Relaxed structures from a DFT study of imidazole adsorbed on bare Cu(111)

They can include metastable forms and reference structures, such as a clean host or a free molecule. Learned potentials proposed many of the starting structures, and made any amorphous part.

A slab (C3Cu64H4N2), relaxed in r2SCAN+rVV10 with the first 32 atoms held:
73
Lattice="10.07 0 0 -5.035 8.7209 0 0 0 27" pbc="T T F"
Cu 0 1.454 5
Cu 2.518 1.454 5
Cu 5.035 1.454 5
Cu 7.553 1.454 5
Cu -1.259 3.634 5
Cu 1.259 3.634 5
Cu 3.776 3.634 5
Cu 6.294 3.634 5
Cu -2.518 5.814 5
Cu 0 5.814 5
Cu 2.518 5.814 5
Cu 5.035 5.814 5
Cu -3.776 7.994 5
Cu -1.259 7.994 5
Cu 1.259 7.994 5
Cu 3.776 7.994 5
Cu 1.259 0.727 7.056
Cu 3.776 0.727 7.056
Cu 6.294 0.727 7.056
Cu 8.811 0.727 7.056
Cu 0 2.907 7.056
Cu 2.518 2.907 7.056
Cu 5.035 2.907 7.056
Cu 7.553 2.907 7.056
Cu -1.259 5.087 7.056
Cu 1.259 5.087 7.056
Cu 3.776 5.087 7.056
Cu 6.294 5.087 7.056
Cu -2.518 7.267 7.056
Cu 0 7.267 7.056
Cu 2.518 7.267 7.056
Cu 5.035 7.267 7.056
Cu 2.48 0.021 9.097
Cu 4.999 0.021 9.1
Cu 7.518 0.016 9.088
Cu 10.033 0.018 9.087
Cu 1.225 2.203 9.091
Cu 3.74 2.202 9.097
Cu 6.256 2.203 9.092
Cu 8.774 2.221 9.125
Cu -0.054 4.372 9.13
Cu 2.481 4.383 9.093
Cu 4.999 4.384 9.092
Cu 7.533 4.371 9.13
Cu -1.295 6.562 9.091
Cu 1.227 6.562 9.09
Cu 3.74 6.561 9.095
Cu 6.254 6.561 9.088
Cu -0.026 1.455 11.097
Cu 2.477 1.477 11.132
Cu 4.984 1.478 11.134
Cu 7.488 1.455 11.094
Cu 1.238 3.657 11.115
Cu 3.731 3.662 11.134
Cu 6.223 3.656 11.114
Cu 2.475 5.842 11.129
Cu 4.987 5.843 11.127
Cu -2.574 5.869 11.102
Cu -0.034 5.867 11.102
Cu -3.824 8.02 11.135
Cu -1.305 8.026 11.134
Cu 1.215 8.02 11.136
Cu 3.732 8.019 11.128
Cu -1.302 3.66 11.286
N -1.331 3.625 13.3
H 8.711 1.524 13.689
H -1.33 5.715 13.779
C -1.362 2.54 14.053
C -1.348 4.704 14.156
N -1.399 2.884 15.357
C -1.391 4.256 15.443
H 8.641 2.237 16.127
H -1.417 4.773 16.385

A slab (C3Cu64H4N2), relaxed in r2SCAN+rVV10 with the first 32 atoms held:
73
Lattice="10.07 0 0 -5.035 8.7209 0 0 0 27" pbc="T T F"
Cu 0 1.454 5
Cu 2.518 1.454 5
Cu 5.035 1.454 5
Cu 7.553 1.454 5
Cu -1.259 3.634 5
Cu 1.259 3.634 5
Cu 3.776 3.634 5
Cu 6.294 3.634 5
Cu -2.518 5.814 5
Cu 0 5.814 5
Cu 2.518 5.814 5
Cu 5.035 5.814 5
Cu -3.776 7.994 5
Cu -1.259 7.994 5
Cu 1.259 7.994 5
Cu 3.776 7.994 5
Cu 1.259 0.727 7.056
Cu 3.776 0.727 7.056
Cu 6.294 0.727 7.056
Cu 8.811 0.727 7.056
Cu 0 2.907 7.056
Cu 2.518 2.907 7.056
Cu 5.035 2.907 7.056
Cu 7.553 2.907 7.056
Cu -1.259 5.087 7.056
Cu 1.259 5.087 7.056
Cu 3.776 5.087 7.056
Cu 6.294 5.087 7.056
Cu -2.518 7.267 7.056
Cu 0 7.267 7.056
Cu 2.518 7.267 7.056
Cu 5.035 7.267 7.056
Cu 2.481 0.02 9.095
Cu 4.999 0.023 9.1
Cu 7.519 0.021 9.095
Cu 10.032 0.016 9.083
Cu 1.224 2.201 9.086
Cu 3.741 2.203 9.097
Cu 6.258 2.202 9.098
Cu 8.773 2.224 9.129
Cu -0.052 4.374 9.125
Cu 2.485 4.385 9.089
Cu 5 4.384 9.091
Cu 7.535 4.37 9.132
Cu -1.293 6.563 9.091
Cu 1.226 6.562 9.094
Cu 3.74 6.562 9.095
Cu 6.253 6.562 9.085
Cu -0.027 1.45 11.088
Cu 2.477 1.476 11.13
Cu 4.986 1.48 11.135
Cu 7.496 1.464 11.119
Cu 1.246 3.655 11.098
Cu 3.733 3.662 11.135
Cu 6.226 3.659 11.118
Cu 2.476 5.841 11.128
Cu 4.988 5.842 11.128
Cu -2.577 5.872 11.094
Cu -0.036 5.869 11.107
Cu -3.823 8.021 11.134
Cu -1.306 8.029 11.134
Cu 1.215 8.022 11.136
Cu 3.733 8.018 11.13
Cu -1.302 3.659 11.29
N -1.124 3.77 13.297
H 0.367 2.283 13.671
H -2.447 5.39 13.771
C -0.263 3.084 14.029
C -1.703 4.699 14.134
N -0.268 3.54 15.298
C -1.177 4.568 15.385
H 0.312 3.191 16.042
H -1.358 5.1 16.302

A slab (C3Cu64H4N2), relaxed in r2SCAN+rVV10 with the first 32 atoms held:
73
Lattice="10.07 0 0 -5.035 8.7209 0 0 0 27" pbc="T T F"
Cu 0 1.454 5
Cu 2.518 1.454 5
Cu 5.035 1.454 5
Cu 7.553 1.454 5
Cu -1.259 3.634 5
Cu 1.259 3.634 5
Cu 3.776 3.634 5
Cu 6.294 3.634 5
Cu -2.518 5.814 5
Cu 0 5.814 5
Cu 2.518 5.814 5
Cu 5.035 5.814 5
Cu -3.776 7.994 5
Cu -1.259 7.994 5
Cu 1.259 7.994 5
Cu 3.776 7.994 5
Cu 1.259 0.727 7.056
Cu 3.776 0.727 7.056
Cu 6.294 0.727 7.056
Cu 8.811 0.727 7.056
Cu 0 2.907 7.056
Cu 2.518 2.907 7.056
Cu 5.035 2.907 7.056
Cu 7.553 2.907 7.056
Cu -1.259 5.087 7.056
Cu 1.259 5.087 7.056
Cu 3.776 5.087 7.056
Cu 6.294 5.087 7.056
Cu -2.518 7.267 7.056
Cu 0 7.267 7.056
Cu 2.518 7.267 7.056
Cu 5.035 7.267 7.056
Cu 2.482 0.021 9.095
Cu 5.001 0.019 9.095
Cu 7.516 0.021 9.094
Cu 10.031 0.02 9.088
Cu 1.222 2.2 9.097
Cu 3.74 2.201 9.1
Cu 6.26 2.2 9.095
Cu 8.774 2.196 9.087
Cu -0.035 4.38 9.086
Cu 2.482 4.382 9.097
Cu 4.999 4.38 9.095
Cu 7.514 4.401 9.127
Cu -1.314 6.553 9.128
Cu 1.226 6.565 9.087
Cu 3.739 6.564 9.088
Cu 6.275 6.551 9.13
Cu -0.046 1.478 11.135
Cu 2.471 1.485 11.135
Cu 4.991 1.478 11.136
Cu 7.509 1.476 11.129
Cu -1.284 3.633 11.095
Cu 6.233 3.64 11.113
Cu 1.218 3.657 11.131
Cu 3.725 3.658 11.135
Cu -0.013 5.836 11.096
Cu 2.472 5.841 11.135
Cu 4.959 5.836 11.104
Cu -3.833 8.048 11.105
Cu -1.295 8.042 11.114
Cu 1.217 8.02 11.129
Cu 3.729 8.021 11.126
Cu -2.562 5.839 11.288
N -2.545 5.81 13.303
H -0.726 4.758 13.696
H 5.707 6.842 13.779
C -1.612 5.259 14.058
C -3.49 6.333 14.157
N -1.924 5.41 15.362
C -3.115 6.091 15.445
H -1.371 5.076 16.133
H -3.574 6.334 16.387

A slab (C3Cu64H4N2), relaxed in r2SCAN+rVV10 with the first 32 atoms held:
73
Lattice="10.07 0 0 -5.035 8.7209 0 0 0 27" pbc="T T F"
Cu 0 1.454 5
Cu 2.518 1.454 5
Cu 5.035 1.454 5
Cu 7.553 1.454 5
Cu -1.259 3.634 5
Cu 1.259 3.634 5
Cu 3.776 3.634 5
Cu 6.294 3.634 5
Cu -2.518 5.814 5
Cu 0 5.814 5
Cu 2.518 5.814 5
Cu 5.035 5.814 5
Cu -3.776 7.994 5
Cu -1.259 7.994 5
Cu 1.259 7.994 5
Cu 3.776 7.994 5
Cu 1.259 0.727 7.056
Cu 3.776 0.727 7.056
Cu 6.294 0.727 7.056
Cu 8.811 0.727 7.056
Cu 0 2.907 7.056
Cu 2.518 2.907 7.056
Cu 5.035 2.907 7.056
Cu 7.553 2.907 7.056
Cu -1.259 5.087 7.056
Cu 1.259 5.087 7.056
Cu 3.776 5.087 7.056
Cu 6.294 5.087 7.056
Cu -2.518 7.267 7.056
Cu 0 7.267 7.056
Cu 2.518 7.267 7.056
Cu 5.035 7.267 7.056
Cu 2.481 0.019 9.097
Cu 4.998 0.021 9.1
Cu 7.518 0.019 9.095
Cu 10.032 0.016 9.086
Cu 1.224 2.2 9.086
Cu 3.741 2.202 9.097
Cu 6.258 2.2 9.094
Cu 8.773 2.221 9.127
Cu -0.055 4.372 9.129
Cu 2.484 4.385 9.087
Cu 4.997 4.384 9.088
Cu 7.534 4.371 9.13
Cu -1.294 6.562 9.095
Cu 1.224 6.56 9.095
Cu 3.739 6.561 9.094
Cu 6.254 6.56 9.088
Cu -0.025 1.453 11.094
Cu 2.476 1.477 11.131
Cu 4.983 1.478 11.135
Cu 7.492 1.46 11.113
Cu 1.245 3.655 11.097
Cu 3.731 3.661 11.134
Cu 6.218 3.656 11.103
Cu 2.476 5.84 11.129
Cu 4.987 5.841 11.126
Cu -2.575 5.867 11.105
Cu -0.037 5.862 11.115
Cu -3.823 8.019 11.135
Cu -1.306 8.026 11.135
Cu 1.214 8.019 11.136
Cu 3.733 8.017 11.128
Cu -1.303 3.659 11.288
N -1.298 3.618 13.303
H 0.508 2.545 13.7
H 6.956 4.655 13.775
C -0.378 3.046 14.06
C -2.249 4.134 14.155
N -0.705 3.178 15.362
C -1.892 3.867 15.443
H -0.165 2.825 16.134
H -2.36 4.096 16.383

A slab (C3Cu64H4N2), relaxed in r2SCAN+rVV10 with the first 32 atoms held:
73
Lattice="10.07 0 0 -5.035 8.7209 0 0 0 27" pbc="T T F"
Cu 0 1.454 5
Cu 2.518 1.454 5
Cu 5.035 1.454 5
Cu 7.553 1.454 5
Cu -1.259 3.634 5
Cu 1.259 3.634 5
Cu 3.776 3.634 5
Cu 6.294 3.634 5
Cu -2.518 5.814 5
Cu 0 5.814 5
Cu 2.518 5.814 5
Cu 5.035 5.814 5
Cu -3.776 7.994 5
Cu -1.259 7.994 5
Cu 1.259 7.994 5
Cu 3.776 7.994 5
Cu 1.259 0.727 7.056
Cu 3.776 0.727 7.056
Cu 6.294 0.727 7.056
Cu 8.811 0.727 7.056
Cu 0 2.907 7.056
Cu 2.518 2.907 7.056
Cu 5.035 2.907 7.056
Cu 7.553 2.907 7.056
Cu -1.259 5.087 7.056
Cu 1.259 5.087 7.056
Cu 3.776 5.087 7.056
Cu 6.294 5.087 7.056
Cu -2.518 7.267 7.056
Cu 0 7.267 7.056
Cu 2.518 7.267 7.056
Cu 5.035 7.267 7.056
Cu 2.482 0.021 9.097
Cu 4.998 0.022 9.095
Cu 7.515 0.041 9.129
Cu 10.036 0.021 9.092
Cu 1.223 2.203 9.093
Cu 3.741 2.203 9.093
Cu 6.275 2.19 9.128
Cu 8.758 2.191 9.127
Cu -0.031 4.382 9.089
Cu 2.481 4.381 9.094
Cu 4.994 4.381 9.086
Cu 7.517 4.382 9.088
Cu -1.294 6.562 9.1
Cu 1.224 6.559 9.091
Cu 3.739 6.559 9.088
Cu 6.257 6.561 9.097
Cu -0.019 1.475 11.113
Cu 2.473 1.481 11.134
Cu 4.966 1.476 11.115
Cu -1.292 3.688 11.096
Cu 1.217 3.661 11.128
Cu 3.729 3.662 11.127
Cu 6.236 3.69 11.094
Cu -2.564 5.845 11.134
Cu -0.044 5.84 11.136
Cu 2.474 5.838 11.129
Cu 4.989 5.839 11.135
Cu -3.816 8.017 11.132
Cu -1.309 8.018 11.135
Cu 1.197 7.998 11.105
Cu 3.75 7.995 11.1
Cu 7.509 1.477 11.287
N 7.531 1.514 13.301
H 7.381 3.61 13.691
H 2.676 8.153 13.78
C 7.471 2.597 14.055
C 7.644 0.441 14.157
C 7.653 0.89 15.444
N 7.542 2.258 15.358
H 7.52 2.904 16.128
H 7.728 0.377 16.386

A slab (C3Cu64H4N2), relaxed in rev-vdW-DF2 with the first 32 atoms held:
73
Lattice="10.204 0 0 -5.102 8.8369 0 0 0 27.3591" pbc="T T F"
Cu 0 1.473 5.066
Cu 2.551 1.473 5.066
Cu 5.102 1.473 5.066
Cu 7.653 1.473 5.066
Cu -1.276 3.682 5.066
Cu 1.276 3.682 5.066
Cu 3.826 3.682 5.066
Cu 6.378 3.682 5.066
Cu -2.551 5.891 5.066
Cu 0 5.891 5.066
Cu 2.551 5.891 5.066
Cu 5.102 5.891 5.066
Cu -3.826 8.1 5.066
Cu -1.276 8.1 5.066
Cu 1.276 8.1 5.066
Cu 3.826 8.1 5.066
Cu 1.276 0.737 7.15
Cu 3.826 0.737 7.15
Cu 6.378 0.737 7.15
Cu 8.928 0.737 7.15
Cu 0 2.946 7.15
Cu 2.551 2.946 7.15
Cu 5.102 2.946 7.15
Cu 7.653 2.946 7.15
Cu -1.276 5.155 7.15
Cu 1.276 5.155 7.15
Cu 3.826 5.155 7.15
Cu 6.378 5.155 7.15
Cu -2.551 7.364 7.15
Cu 0 7.364 7.15
Cu 2.552 7.364 7.15
Cu 5.102 7.364 7.15
Cu 2.517 0.018 9.216
Cu 5.068 0.019 9.218
Cu 7.621 0.013 9.204
Cu 10.17 0.014 9.203
Cu 1.245 2.229 9.208
Cu 3.793 2.229 9.215
Cu 6.342 2.23 9.209
Cu 8.894 2.249 9.245
Cu 2.517 4.439 9.211
Cu 5.068 4.44 9.21
Cu -1.309 6.646 9.209
Cu 1.246 6.646 9.208
Cu 3.793 6.645 9.214
Cu 6.34 6.645 9.206
Cu -0.053 4.426 9.251
Cu 7.638 4.425 9.25
Cu -0.019 1.468 11.238
Cu 7.592 1.469 11.237
Cu -2.602 5.942 11.248
Cu -0.03 5.94 11.249
Cu 2.516 1.492 11.28
Cu 5.056 1.493 11.282
Cu 1.26 3.701 11.261
Cu 3.786 3.706 11.283
Cu 6.311 3.7 11.26
Cu 2.513 5.915 11.278
Cu 5.059 5.916 11.276
Cu -3.869 8.122 11.283
Cu -1.317 8.128 11.282
Cu 1.236 8.122 11.284
Cu 3.787 8.121 11.276
Cu -1.315 3.702 11.448
N -1.333 3.646 13.483
H 8.904 1.526 13.848
H -1.382 5.74 13.989
C -1.324 2.546 14.226
C -1.366 4.717 14.355
N -1.351 2.875 15.54
C -1.378 4.251 15.643
H 8.853 2.214 16.31
H -1.404 4.762 16.598

A slab (C3Cu64H4N2), relaxed in vdW-DF2 with the first 32 atoms held:
73
Lattice="10.6168 0 0 -5.3084 9.1944 0 0 0 28.4661" pbc="T T F"
Cu 0 1.533 5.271
Cu 2.655 1.533 5.271
Cu 5.308 1.533 5.271
Cu 7.963 1.533 5.271
Cu -1.327 3.831 5.271
Cu 1.327 3.831 5.271
Cu 3.981 3.831 5.271
Cu 6.636 3.831 5.271
Cu -2.655 6.13 5.271
Cu 0 6.13 5.271
Cu 2.655 6.13 5.271
Cu 5.308 6.13 5.271
Cu -3.981 8.428 5.271
Cu -1.327 8.428 5.271
Cu 1.327 8.428 5.271
Cu 3.981 8.428 5.271
Cu 1.327 0.766 7.439
Cu 3.981 0.766 7.439
Cu 6.636 0.766 7.439
Cu 9.289 0.766 7.439
Cu 0 3.065 7.439
Cu 2.655 3.065 7.439
Cu 5.308 3.065 7.439
Cu 7.963 3.065 7.439
Cu -1.327 5.363 7.439
Cu 1.327 5.363 7.439
Cu 3.981 5.363 7.439
Cu 6.636 5.363 7.439
Cu -2.655 7.662 7.439
Cu 0 7.662 7.439
Cu 2.655 7.662 7.439
Cu 5.308 7.662 7.439
Cu 2.63 0.014 9.586
Cu 5.284 0.015 9.588
Cu 7.942 0.008 9.572
Cu 10.592 0.009 9.57
Cu -1.352 2.341 9.629
Cu 1.306 2.314 9.576
Cu 3.958 2.314 9.586
Cu 6.611 2.315 9.578
Cu -2.656 4.598 9.631
Cu -0.048 4.598 9.633
Cu 2.631 4.614 9.578
Cu 5.284 4.615 9.578
Cu -1.35 6.91 9.576
Cu 1.31 6.909 9.575
Cu 3.958 6.909 9.585
Cu 6.606 6.909 9.574
Cu 0.002 1.513 11.694
Cu 2.637 1.544 11.746
Cu 5.278 1.545 11.747
Cu 7.915 1.515 11.695
Cu 1.339 3.841 11.715
Cu 3.958 3.847 11.749
Cu 6.578 3.84 11.716
Cu 2.635 6.146 11.743
Cu 5.282 6.146 11.741
Cu -2.692 6.182 11.703
Cu -0.008 6.181 11.702
Cu -4.007 8.442 11.749
Cu 1.306 8.442 11.746
Cu 3.959 8.44 11.742
Cu -1.352 8.45 11.746
Cu -1.348 3.848 11.942
N -1.346 3.822 14.08
H 9.262 1.716 14.493
H -1.33 5.923 14.568
C -1.347 2.734 14.844
C -1.334 4.914 14.943
N -1.336 3.083 16.164
C -1.328 4.473 16.241
H -1.335 2.441 16.941
H -1.319 4.994 17.18

The free adsorbate (C3H4N2), relaxed in rev-vdW-DF2:
9
C3H4N2
C 1.237 0.067 0.057
C 0.213 0.983 0.024
N -0.94 0.23 -0.039
C -0.569 -1.086 -0.042
N 0.741 -1.217 0.016
H 2.304 0.262 0.108
H 0.193 2.067 0.04
H -1.887 0.59 -0.077
H -1.292 -1.895 -0.086

The free adsorbate (C3H4N2), relaxed in vdW-DF2:
9
C3H4N2
C 1.242 0.073 0.057
C 0.217 0.989 0.024
N -0.947 0.232 -0.04
C -0.572 -1.093 -0.042
N 0.742 -1.222 0.016
H 2.3 0.263 0.108
H 0.197 2.064 0.039
H -1.889 0.591 -0.076
H -1.289 -1.895 -0.086
